Relaxed crystal structures

PaSbO4 (Pna21), relaxed in r2SCAN:
{"group": "Pna2_1", "cell": {"a": 5.711, "b": 5.444, "c": 12.83}, "sites": [["Sb", "4a", 0.0418, 0.9178, 0.008], ["Pa", "4a", 0.3897, 0.0026, 0.2599], ["O", "4a", 0.865, 0.6728, 0.0949], ["O", "4a", 0.2062, 0.6744, 0.917], ["O", "4a", 0.0905, 0.1828, 0.2056], ["O", "4a", 0.1799, 0.6938, 0.3097]]}
